Relaxed structures from a DFT study of a Si dangling bond (backed by three Si, a centre of the Pb family) near the interface of SiO2 on Si(001) (model 4)

They can include metastable forms and reference structures, such as a clean host or a free molecule. Learned potentials proposed many of the starting structures, and made any amorphous part.

A periodic cell (H5O109Si165, charge +1), relaxed in HSE06:
279
Lattice="11.5491 0 0 0 11.5491 0 0.6552 -0.0234 34.7783" pbc="T T T"
Si 10.497 0.004 0.256
O 7.781 7.344 0.3
Si 6.165 11.205 0.372
O 9.938 1.492 0.564
Si 6.225 7.711 0.576
Si 1.323 3.946 0.811
Si 1.312 11.538 0.809
O 6.225 1.185 0.928
Si 10.484 4.195 0.948
O 5.565 6.339 1.127
Si 1.483 7.691 1.092
Si 10.644 7.703 1.104
O 9.713 10.745 1.421
O 5.91 3.762 1.708
Si 1.867 1.946 2.036
Si 9.83 2.261 2.036
Si 5.998 9.546 2.039
Si 5.973 2.188 2.193
Si 1.983 5.713 2.249
Si 1.933 9.69 2.197
Si 5.853 5.286 2.327
Si 9.949 5.9 2.38
Si 9.882 9.444 2.397
Si 3.904 1.878 3.35
Si 4.002 9.592 3.37
Si 7.93 1.94 3.463
Si 7.88 5.712 3.511
Si 7.837 9.507 3.534
Si 0.09 1.915 3.552
Si 3.918 5.624 3.597
Si 0.217 5.742 3.783
Si 0.198 9.624 3.767
Si 3.976 7.664 4.804
Si 3.995 11.514 4.767
Si 7.888 11.516 4.803
Si 3.92 3.697 4.9
Si 7.908 3.804 4.902
Si 7.81 7.613 4.907
Si 0.154 0.04 4.986
Si 0.144 3.767 5.003
Si 0.195 7.681 5.065
Si 5.913 3.778 6.189
Si 5.872 7.649 6.219
Si 5.929 11.535 6.15
Si 2.072 3.747 6.33
Si 9.769 3.798 6.325
Si 2.148 7.674 6.318
Si 9.742 7.651 6.279
Si 2.128 11.53 6.252
Si 9.746 11.521 6.27
Si 5.908 9.603 7.543
Si 5.931 1.876 7.576
Si 2.107 5.715 7.629
Si 5.893 5.71 7.559
Si 9.767 5.737 7.638
Si 2.112 9.613 7.64
Si 9.753 9.582 7.612
Si 2.103 1.849 7.681
Si 9.754 1.869 7.657
Si 7.815 5.73 8.935
Si 7.816 9.578 8.936
Si 4.041 1.89 8.994
Si 7.824 1.884 8.983
Si 11.695 1.856 8.998
Si 4.021 5.708 8.982
Si 11.711 5.729 8.963
Si 4.037 9.606 8.989
Si 11.693 9.576 8.96
Si 7.835 3.832 10.316
Si 11.699 3.809 10.327
Si 4.027 7.643 10.32
Si 7.83 7.648 10.295
Si 11.712 7.645 10.321
Si 7.823 11.485 10.303
Si 11.672 11.48 10.346
Si 4.028 3.808 10.365
Si 4.032 11.527 10.355
Si 9.762 7.645 11.649
Si 2.074 3.801 11.685
Si 5.957 3.824 11.72
Si 9.759 3.839 11.673
Si 2.096 7.62 11.675
Si 5.942 7.629 11.694
Si 2.074 11.492 11.663
Si 5.954 11.53 11.713
Si 9.717 11.515 11.68
Si 2.032 1.863 13.008
Si 9.682 1.918 13.015
Si 2.097 9.551 13.004
Si 5.921 9.565 13.015
Si 9.777 9.563 12.997
Si 6.012 1.91 13.074
Si 2.08 5.71 13.074
Si 5.969 5.731 13.109
Si 9.782 5.754 13.063
Si 4.017 1.806 14.259
Si 11.6 1.89 14.316
Si 7.84 9.642 14.333
Si 11.718 9.593 14.321
Si 4.021 5.654 14.429
Si 11.694 5.758 14.443
Si 4.018 9.533 14.385
Si 7.895 5.743 14.494
Si 7.881 2.015 14.562
Si 11.688 11.518 15.65
Si 3.946 3.647 15.667
Si 11.573 3.777 15.715
Si 4.056 11.479 15.671
Si 7.932 11.516 15.728
Si 3.929 7.576 15.797
Si 7.889 7.74 15.756
Si 11.705 7.743 15.755
Si 7.978 3.965 16.082
Si 1.983 3.361 16.84
Si 2.092 0.291 16.875
Si 5.91 7.944 16.921
Si 5.999 0.106 17
Si 9.797 8.146 17.083
Si 9.844 11.26 17.071
O 6.719 4.132 17.167
Si 2.021 7.713 17.184
O 2.024 1.83 17.417
Si 5.423 3.159 17.402
Si 9.937 3.958 17.418
O 6.031 1.659 17.454
O 9.825 9.7 17.6
O 1.956 4.334 18.128
O 2.142 10.892 18.178
O 9.902 0.715 18.354
O 9.736 7.19 18.393
O 6.065 10.734 18.365
Si 1.844 5.869 18.587
O 4.615 3.283 18.799
Si 2.433 9.431 18.789
Si 5.597 9.267 18.871
Si 9.849 2.215 18.999
Si 10.345 5.785 18.957
O 4.012 9.255 19.114
O 0.378 6.009 19.26
O 3.116 6.093 19.536
O 8.455 2.372 19.803
O 11.063 2.464 20.053
O 6.347 8.808 20.218
O 1.671 9.457 20.209
H 10.178 9.621 20.327
Si 4.585 2.803 20.355
O 9.647 5.533 20.39
O 5.415 6.404 20.646
O 6.044 2.25 20.706
O 0.917 0.441 20.795
O 3.617 1.595 20.831
Si 3.963 5.727 20.849
Si 7.557 2.423 21.143
O 4.161 4.152 21.133
Si 6.328 7.573 21.292
Si 11.703 1.747 21.36
Si 1.399 10.556 21.384
O 7.827 7.065 21.477
Si 9.294 6.436 21.698
Si 10.363 9.253 21.734
O 7.688 3.829 21.934
O 10.357 7.631 21.885
O 3.109 6.352 22.044
O 7.996 1.276 22.194
O 1.001 2.818 22.239
O 2.759 10.946 22.174
Si 3.634 0.779 22.278
O 10.579 1.141 22.328
O 11.783 9.863 22.273
H 4.998 0.399 22.638
O 9.111 9.862 22.565
O 5.691 7.978 22.711
O 9.314 5.491 23.015
Si 9.268 1.391 23.207
Si 8.429 4.172 23.335
O 3.036 1.777 23.413
Si 1.915 2.93 23.598
Si 2.847 5.989 23.588
O 2.564 4.406 23.747
O 9.312 2.898 23.8
O 1.556 6.86 24.032
Si 8.765 10.256 24.092
Si 5.4 7.551 24.248
O 9.18 0.261 24.342
O 4.203 6.465 24.356
O 7.186 10.146 24.358
O 7.353 4.45 24.501
O 1.057 2.659 24.947
O 6.751 6.933 24.903
O 9.588 9.243 25.02
O 5.053 8.877 25.105
Si 0.93 7.068 25.501
Si 7.244 5.584 25.639
Si 6.133 10.001 25.572
O 11.178 6.12 25.724
O 11.993 8.586 25.826
O 5.234 2.408 25.9
O 5.334 11.368 25.856
H 5.465 3.285 26.219
Si 10.504 9.049 26.328
O 8.657 5.714 26.381
Si 0.935 2.312 26.521
O 2.123 6.562 26.466
Si 5.513 1.115 26.81
O 11.269 1.284 26.767
O 6.141 5.15 26.754
Si 10.067 6.262 26.905
O 6.984 9.532 26.883
O 2.283 1.587 27.016
O 9.926 7.84 27.244
O 10.429 10.401 27.161
O 7.013 1.068 27.399
O 0.706 3.62 27.436
Si 10.665 0.268 27.864
O 2.702 10.695 27.931
Si 2.602 6.59 27.998
O 4.529 1.032 28.11
Si 5.724 5.922 28.129
O 4.132 6.108 28.131
Si 2.947 0.731 28.2
O 10.575 5.456 28.209
O 6.553 7.304 28.246
O 4.869 9.256 28.244
Si 6.437 8.919 28.277
O 9.35 0.96 28.461
O 2.469 8.115 28.484
Si 11.914 4.643 28.637
Si 3.35 9.436 28.699
Si 7.829 1.349 28.752
O 1.627 5.638 28.855
O 7.638 2.909 29.136
O 11.636 11.49 29.103
O 6.176 5.066 29.401
O 7.224 9.527 29.547
O 2.316 1.1 29.662
O 7.284 0.522 30.02
O 11.658 3.923 30.047
Si 6.735 3.763 30.155
Si 0.959 0.476 30.341
O 3.41 9.723 30.267
O 5.444 2.971 30.739
Si 7.31 10.631 30.739
H 7.103 6.87 30.801
O 11.632 1.566 31.138
O 7.648 4.248 31.401
O 1.318 10.812 31.358
Si 11.672 3.146 31.456
O 6.878 7.482 31.503
Si 2.532 9.774 31.6
O 8.665 10.565 31.638
O 6.028 10.539 31.713
O 2.01 8.3 32.041
Si 5.011 2.62 32.264
O 1.451 3.337 32.334
O 4.356 7.121 32.281
O 4.525 1.1 32.354
O 10.454 3.651 32.381
Si 5.91 7.015 32.7
O 3.581 10.262 32.723
Si 4.936 11.133 32.737
O 3.911 3.654 32.816
O 2.208 5.737 32.844
Si 2.866 7.209 32.89
Si 7.187 4.216 32.964
Si 9.211 10.31 33.142
O 6.319 2.87 33.192
O 6.255 5.513 33.188
O 9.544 8.73 33.199
Si 2.457 4.181 33.255
O 10.07 6.12 33.309
O 10.595 11.074 33.567
Si 10.016 4.52 33.677
O 8.45 4.178 33.947
O 6.159 8.03 33.942
Si 9.785 7.471 34.173
O 8.089 10.799 34.213
O 5.481 11.096 34.249
H 2.749 0.004 34.343
O 2.903 7.69 34.426

A periodic cell (H12O218Si330), relaxed in HSE06:
560
Lattice="11.5491 11.5491 0 -11.5491 11.5491 0 0.6552 -0.0234 34.7783" pbc="T T T"
O -3.768 7.348 0.297
Si -1.051 11.555 0.26
Si 10.498 11.555 0.26
O -3.768 18.897 0.297
Si -5.382 11.206 0.38
Si 6.167 11.206 0.38
Si -5.322 7.715 0.581
Si 6.227 7.715 0.581
O -1.609 13.043 0.567
O 9.94 13.043 0.567
Si 1.325 3.947 0.819
Si -10.235 11.54 0.816
Si 1.314 11.54 0.816
Si 1.325 15.496 0.819
O -5.324 12.737 0.928
O 6.225 12.737 0.928
Si -1.063 4.196 0.955
Si -1.063 15.745 0.955
O -5.981 6.339 1.123
O 5.568 6.339 1.123
Si -0.904 7.706 1.114
Si 1.485 7.694 1.1
Si 1.485 19.243 1.1
Si -0.904 19.255 1.114
O -1.842 10.74 1.413
O 9.707 10.74 1.413
O -5.636 15.315 1.708
O 5.913 15.315 1.708
Si 1.871 1.948 2.041
Si -1.719 2.262 2.043
Si -5.548 9.548 2.047
Si 6.001 9.548 2.047
Si 1.871 13.497 2.041
Si -1.719 13.811 2.043
Si -9.61 9.692 2.203
Si 1.939 9.692 2.203
Si -5.576 13.74 2.198
Si 5.973 13.74 2.198
Si 1.988 5.716 2.253
Si -5.693 16.839 2.329
Si 5.856 16.839 2.329
Si 1.988 17.265 2.253
Si -1.601 5.901 2.384
Si -1.667 9.449 2.404
Si -1.601 17.45 2.384
Si -1.667 20.998 2.404
Si -7.544 9.595 3.377
Si 4.005 9.595 3.377
Si -7.641 13.429 3.356
Si 3.908 13.429 3.356
Si -3.67 5.718 3.514
Si -3.708 9.512 3.542
Si 7.841 9.512 3.542
Si -3.621 13.494 3.468
Si 7.928 13.494 3.468
Si -3.67 17.267 3.514
Si 0.092 1.922 3.556
Si 3.925 5.628 3.599
Si 0.092 13.471 3.556
Si 3.925 17.177 3.599
Si 0.219 5.747 3.784
Si 0.2 9.631 3.77
Si 0.219 17.296 3.784
Si 0.2 21.18 3.77
Si -7.571 7.666 4.81
Si 3.978 7.666 4.81
Si -7.551 11.518 4.774
Si -3.659 11.522 4.81
Si 3.998 11.518 4.774
Si 7.89 11.522 4.81
Si -3.643 3.811 4.904
Si -3.737 7.617 4.912
Si -7.627 15.252 4.902
Si 3.922 15.252 4.902
Si -3.643 15.36 4.904
Si -3.737 19.166 4.912
Si 0.146 3.775 5.006
Si -11.392 11.596 4.991
Si 0.157 11.596 4.991
Si 0.145 15.324 5.006
Si 0.195 7.686 5.066
Si 0.195 19.235 5.066
Si -5.674 7.654 6.224
Si 5.875 7.654 6.224
Si -5.616 11.54 6.156
Si 5.933 11.54 6.156
Si -5.635 15.334 6.193
Si 5.914 15.334 6.193
Si -1.782 3.805 6.323
Si 2.074 3.754 6.33
Si -1.805 7.655 6.283
Si 2.148 7.678 6.319
Si -9.418 11.535 6.257
Si -1.799 11.527 6.275
Si 2.131 11.535 6.257
Si 9.75 11.527 6.275
Si 2.074 15.303 6.33
Si -1.782 15.354 6.323
Si -1.805 19.204 6.283
Si 2.148 19.227 6.319
Si -5.637 9.607 7.548
Si 5.912 9.607 7.548
Si -1.782 5.741 7.64
Si 2.108 5.72 7.632
Si -9.436 9.616 7.643
Si -1.793 9.587 7.616
Si 2.113 9.616 7.643
Si -5.616 13.433 7.579
Si 5.933 13.433 7.579
Si -5.654 17.264 7.565
Si -1.782 17.29 7.64
Si 2.109 17.269 7.632
Si 5.895 17.264 7.565
Si -1.793 21.136 7.616
Si -9.444 13.409 7.681
Si -1.795 13.429 7.656
Si 2.105 13.409 7.681
Si 9.754 13.429 7.656
Si -3.732 5.736 8.94
Si -3.729 9.582 8.94
Si 7.82 9.582 8.94
Si -3.732 17.285 8.94
Si 0.147 1.868 8.991
Si 0.161 5.732 8.964
Si 4.023 5.716 8.985
Si -7.51 9.61 8.991
Si 0.147 9.579 8.962
Si 4.039 9.61 8.991
Si -7.506 13.448 8.995
Si -3.723 13.44 8.985
Si 0.147 13.417 8.991
Si 4.043 13.448 8.995
Si 7.826 13.44 8.985
Si 0.161 17.282 8.964
Si 4.023 17.265 8.985
Si 0.147 21.129 8.962
Si 0.152 3.814 10.331
Si 0.16 7.645 10.322
Si 4.03 7.65 10.326
Si -3.719 7.652 10.303
Si 7.83 7.652 10.303
Si -3.724 11.493 10.303
Si 0.125 11.495 10.333
Si 7.825 11.493 10.303
Si 11.674 11.495 10.333
Si -3.713 15.387 10.322
Si 0.152 15.363 10.331
Si 7.836 15.387 10.322
Si 0.16 19.194 10.322
Si 4.03 19.199 10.326
Si -7.515 11.536 10.351
Si 4.034 11.536 10.351
Si -7.516 15.366 10.369
Si 4.033 15.366 10.369
Si -9.48 11.497 11.649
Si 2.069 11.497 11.649
Si -1.788 3.848 11.678
Si 2.078 3.81 11.687
Si -5.606 7.639 11.706
Si -1.786 7.648 11.656
Si 2.093 7.625 11.671
Si 5.943 7.639 11.706
Si -5.594 11.528 11.709
Si -1.819 11.513 11.668
Si 5.955 11.528 11.709
Si 9.73 11.513 11.668
Si -5.589 15.389 11.729
Si -1.788 15.397 11.678
Si 2.078 15.359 11.687
Si 5.96 15.389 11.729
Si -1.786 19.197 11.656
Si 2.093 19.174 11.671
Si 2.042 1.866 13.001
Si -5.632 9.581 13.021
Si -1.785 9.574 12.995
Si 2.094 9.563 12.985
Si 5.917 9.581 13.021
Si 9.764 9.574 12.995
Si 2.042 13.415 13.001
Si -1.855 13.463 13.004
Si 9.695 13.463 13.004
Si 2.094 21.112 12.985
Si 2.093 5.717 13.079
Si 5.971 5.742 13.129
Si -1.777 5.758 13.076
Si -5.535 13.462 13.062
Si 6.014 13.462 13.062
Si -1.777 17.308 13.076
Si 2.093 17.266 13.079
Si 5.971 17.291 13.129
Si 0.062 1.892 14.307
Si -3.705 9.613 14.341
Si 0.167 9.595 14.305
Si 7.844 9.613 14.341
Si -7.523 13.353 14.257
Si 0.062 13.441 14.307
Si 4.026 13.354 14.257
Si 0.167 21.144 14.305
Si 0.151 5.771 14.435
Si -7.559 9.504 14.367
Si 3.99 9.504 14.367
Si 0.151 17.32 14.435
Si 4.022 5.69 14.456
Si -3.653 5.778 14.529
Si -3.659 13.549 14.542
Si 7.891 13.549 14.542
Si 4.022 17.239 14.456
Si -3.653 17.327 14.529
Si -7.499 11.454 15.638
Si 0.141 11.519 15.641
Si 4.05 11.454 15.638
Si 11.69 11.519 15.641
Si 0.05 3.783 15.703
Si -3.624 11.506 15.712
Si 7.925 11.505 15.712
Si -7.578 15.202 15.658
Si 3.972 15.202 15.658
Si 0.05 15.332 15.703
Si 3.982 7.626 15.804
Si -3.718 7.778 15.788
Si 0.155 7.752 15.752
Si 7.831 7.778 15.788
Si 3.982 19.175 15.804
Si 0.155 19.301 15.752
Si -3.552 3.939 16.054
Si -3.552 15.488 16.054
Si 2.01 3.363 16.829
Si 2.01 14.912 16.829
Si -9.447 11.837 16.857
Si 2.102 11.837 16.857
Si -5.565 11.592 16.979
Si 5.984 11.592 16.979
Si -5.635 7.609 17.146
Si 5.914 7.609 17.146
Si -1.774 8.144 17.051
Si -1.712 11.257 17.054
Si 9.837 11.257 17.054
Si -1.774 19.693 17.051
Si 2.042 7.712 17.152
O -4.775 15.553 17.177
O 6.774 15.553 17.177
Si 2.042 19.261 17.152
O 2.038 1.83 17.403
Si -1.596 3.957 17.397
O 2.038 13.379 17.403
Si -6.118 14.656 17.396
Si 5.431 14.656 17.396
Si -1.596 15.506 17.397
O -5.6 13.13 17.484
O 5.949 13.13 17.484
O -1.714 9.699 17.585
O 9.835 9.699 17.585
H -5.587 6.269 17.782
H 5.962 6.269 17.782
O 1.98 4.337 18.119
O 1.98 15.886 18.119
O -9.406 10.891 18.165
O 2.143 10.891 18.165
O -5.477 10.644 18.311
O 6.072 10.644 18.311
O -1.647 12.263 18.343
O 9.902 12.263 18.343
O -1.803 7.195 18.376
O -1.803 18.744 18.376
Si 1.852 5.878 18.566
Si 1.852 17.428 18.566
Si -5.959 9.184 18.843
Si 5.59 9.184 18.843
Si 2.438 9.425 18.769
O -6.91 14.842 18.801
O 4.639 14.842 18.801
Si 2.438 20.974 18.769
Si -1.2 5.79 18.935
Si -1.2 17.339 18.935
Si -1.708 2.216 18.979
Si -1.708 13.765 18.979
O -7.546 9.265 19.139
O 4.003 9.264 19.139
O 0.383 5.998 19.245
O 0.383 17.547 19.245
O 3.105 6.103 19.547
O 3.105 17.652 19.547
O -3.111 13.917 19.78
O 8.438 13.917 19.78
O -0.516 2.465 20.065
O -0.516 14.014 20.065
O 1.647 9.458 20.183
O 1.647 21.007 20.183
O -5.234 8.817 20.253
O 6.315 8.817 20.253
H -1.395 9.627 20.316
Si -6.968 14.351 20.347
Si 4.581 14.351 20.347
H -1.395 21.176 20.316
O -1.901 5.545 20.374
O -1.901 17.094 20.374
O 5.412 6.382 20.693
O -5.516 13.801 20.737
O 6.033 13.801 20.737
O 5.413 17.931 20.693
Si 3.953 5.72 20.849
O -10.638 11.997 20.783
O 0.911 11.997 20.783
O -7.937 13.137 20.815
O 3.612 13.137 20.815
Si 3.953 17.269 20.849
O 4.131 4.14 21.132
Si -3.991 13.971 21.128
Si 7.558 13.971 21.128
O 4.132 15.689 21.132
Si -5.231 7.577 21.3
Si 6.318 7.576 21.3
Si 0.148 1.748 21.354
Si -10.159 10.553 21.356
Si 1.39 10.553 21.356
Si 0.148 13.297 21.354
O -3.729 7.065 21.494
O -3.729 18.614 21.494
Si -2.259 6.44 21.682
Si -1.195 9.256 21.72
Si -2.259 17.989 21.682
Si -1.195 20.806 21.72
O -1.198 7.638 21.883
O -3.847 15.377 21.922
O 7.702 15.377 21.922
O -1.198 19.187 21.883
O 3.103 6.34 22.055
O 3.103 17.889 22.055
O 1 2.821 22.233
O -8.803 10.941 22.158
O 2.746 10.941 22.158
O -3.538 12.828 22.181
O 8.011 12.828 22.181
O 1 14.37 22.233
O 0.224 9.87 22.256
Si -7.921 12.317 22.255
Si 3.628 12.317 22.255
O 0.224 21.419 22.256
O -0.951 12.686 22.353
O 10.598 12.686 22.353
O -2.44 9.866 22.567
O 9.109 9.866 22.567
H -6.561 11.933 22.623
H 4.988 11.934 22.623
O -5.857 7.974 22.734
O 5.692 7.974 22.734
O -2.225 5.492 23.004
O -2.225 17.041 23.004
Si -2.277 12.943 23.204
Si 9.272 12.943 23.204
Si -3.111 4.175 23.32
Si -3.111 15.724 23.32
O -8.513 13.316 23.4
O 3.036 13.316 23.4
Si 1.917 2.92 23.587
Si 2.848 5.978 23.593
Si 1.917 14.469 23.587
Si 2.848 17.527 23.593
O -2.237 2.901 23.802
O 2.562 4.396 23.766
O -2.236 14.45 23.802
O 2.562 15.945 23.766
O 1.557 6.852 24.039
O 1.557 18.401 24.039
Si -2.79 10.261 24.087
Si 8.759 10.261 24.087
Si -6.155 7.544 24.259
Si 5.395 7.544 24.259
O -2.384 11.816 24.344
O 9.166 11.816 24.344
O 4.198 6.456 24.374
O -4.368 10.144 24.363
O 7.181 10.144 24.363
O 4.198 18.005 24.374
O -4.19 16.004 24.49
O 7.36 16.004 24.49
O 1.06 2.641 24.942
O -4.804 6.932 24.928
O 6.745 6.932 24.928
O 1.059 14.19 24.942
O -1.97 9.251 25.026
O 9.579 9.251 25.026
O -6.5 8.868 25.125
O 5.049 8.868 25.125
Si 0.926 7.064 25.5
Si 0.926 18.613 25.5
Si -4.303 5.575 25.636
Si -5.42 9.996 25.574
Si 6.129 9.996 25.574
Si -4.303 17.124 25.636
O -0.373 6.114 25.725
O -0.373 17.663 25.725
O 0.436 8.582 25.826
O 0.436 20.131 25.826
O -6.22 11.363 25.862
O 5.329 11.363 25.862
O -6.328 13.955 25.907
O 5.221 13.955 25.907
H -6.084 14.832 26.218
H 5.465 14.832 26.218
Si -1.052 9.046 26.326
Si -1.052 20.595 26.326
O -2.892 5.7 26.39
O -2.892 17.249 26.39
Si 0.935 2.303 26.513
O 2.114 6.564 26.476
Si 0.935 13.852 26.513
O 2.114 18.113 26.476
O -0.281 1.278 26.77
Si -6.042 12.661 26.811
Si 5.508 12.661 26.811
O -0.281 12.827 26.77
O -5.402 16.68 26.756
O 6.147 16.68 26.756
Si -1.483 6.256 26.905
O -4.566 9.537 26.889
O 6.983 9.537 26.889
Si -1.483 17.805 26.905
O -9.27 13.125 27.02
O 2.279 13.125 27.02
O -1.63 7.834 27.241
O -1.117 10.391 27.172
O 10.432 10.391 27.172
O -1.63 19.383 27.241
O 0.707 3.614 27.43
O -4.541 12.621 27.4
O 7.008 12.621 27.4
O 0.707 15.163 27.43
O -8.849 10.685 27.936
O 2.7 10.685 27.936
Si -0.886 11.812 27.866
Si 10.663 11.812 27.866
Si 2.604 6.583 28.002
Si 2.604 18.132 28.002
Si 5.728 5.914 28.123
O 4.135 6.101 28.125
O -7.023 12.572 28.115
O 4.526 12.572 28.115
Si 5.728 17.463 28.123
O 4.135 17.651 28.125
O -0.967 5.455 28.21
O -4.995 7.298 28.241
O 6.554 7.298 28.241
Si -8.605 12.271 28.202
Si 2.944 12.271 28.202
O -0.967 17.004 28.21
Si -5.11 8.913 28.278
Si 6.439 8.913 28.278
O -6.68 9.246 28.254
O 4.869 9.246 28.254
O 2.473 8.104 28.502
O -2.203 12.503 28.461
O 9.346 12.503 28.461
O 2.473 19.653 28.502
Si 0.369 4.634 28.633
Si 0.369 16.183 28.633
Si -8.198 9.429 28.706
Si 3.351 9.429 28.706
Si -3.724 12.894 28.752
Si 7.825 12.895 28.752
O 1.635 5.623 28.858
O 1.635 17.172 28.858
O 0.083 11.491 29.11
O 11.632 11.491 29.11
O -3.91 14.453 29.142
O 7.639 14.453 29.142
O -5.372 16.614 29.402
O 6.177 16.614 29.402
O -4.325 9.518 29.551
O 7.224 9.518 29.551
O -9.234 12.643 29.665
O 2.315 12.643 29.665
O 0.11 3.911 30.041
O -4.268 12.064 30.017
O 7.281 12.064 30.017
O 0.11 15.46 30.041
Si -4.813 15.312 30.157
Si 6.736 15.312 30.157
Si 0.957 0.473 30.346
O -8.137 9.726 30.273
O 3.412 9.726 30.273
Si 0.957 12.022 30.346
Si -4.239 10.625 30.742
Si 7.31 10.625 30.742
O -6.104 14.521 30.741
O 5.445 14.52 30.741
H -4.456 6.868 30.799
H 7.093 6.868 30.799
O 0.085 1.564 31.146
O 0.085 13.113 31.146
O -10.232 10.809 31.361
O 1.317 10.809 31.361
O -3.898 15.798 31.4
O 7.651 15.798 31.4
Si 0.128 3.147 31.458
O -4.673 7.481 31.503
O 6.876 7.481 31.503
Si 0.128 14.696 31.458
Si -9.016 9.773 31.606
Si 2.533 9.773 31.606
O -2.884 10.563 31.639
O 8.665 10.563 31.639
O -5.522 10.536 31.715
O 6.027 10.536 31.715
O 2.012 8.299 32.041
O 2.012 19.848 32.041
O 1.46 3.339 32.327
O 4.357 7.122 32.284
Si -6.536 14.17 32.268
Si 5.013 14.17 32.268
O 1.46 14.888 32.327
O 4.357 18.671 32.284
O -1.087 3.659 32.381
O -7.018 12.648 32.354
O 4.531 12.648 32.354
O -1.087 15.208 32.381
Si -5.638 7.017 32.704
Si 5.911 7.017 32.704
O -7.967 10.263 32.726
O 3.582 10.263 32.726
Si -6.611 11.132 32.742
Si 4.938 11.132 32.742
O 3.914 3.653 32.821
O 2.213 5.736 32.843
O 3.914 15.202 32.821
O 2.213 17.285 32.843
Si 2.867 7.208 32.895
Si 2.867 18.757 32.895
Si -4.358 15.767 32.965
Si 7.191 15.767 32.965
Si -2.336 10.312 33.146
Si 9.213 10.312 33.146
O -1.999 8.734 33.202
O -5.224 14.42 33.192
O 6.325 14.42 33.192
O -5.293 17.061 33.185
O 6.256 17.061 33.185
O -1.999 20.283 33.202
Si 2.458 4.18 33.263
O -1.474 6.125 33.312
Si 2.458 15.729 33.263
O -1.474 17.674 33.312
O -0.954 11.082 33.566
O 10.595 11.082 33.566
Si -1.525 4.525 33.684
Si -1.525 16.074 33.684
O -3.093 4.181 33.944
O -5.387 8.032 33.944
O 6.162 8.032 33.944
O -3.093 15.73 33.944
Si -1.758 7.476 34.181
O -3.462 10.802 34.211
O 8.087 10.802 34.211
Si -1.758 19.025 34.181
O -6.066 11.096 34.252
O 5.484 11.096 34.252
H -8.805 11.558 34.346
H 2.744 11.558 34.346
O 2.901 7.692 34.428
O 2.901 19.241 34.428
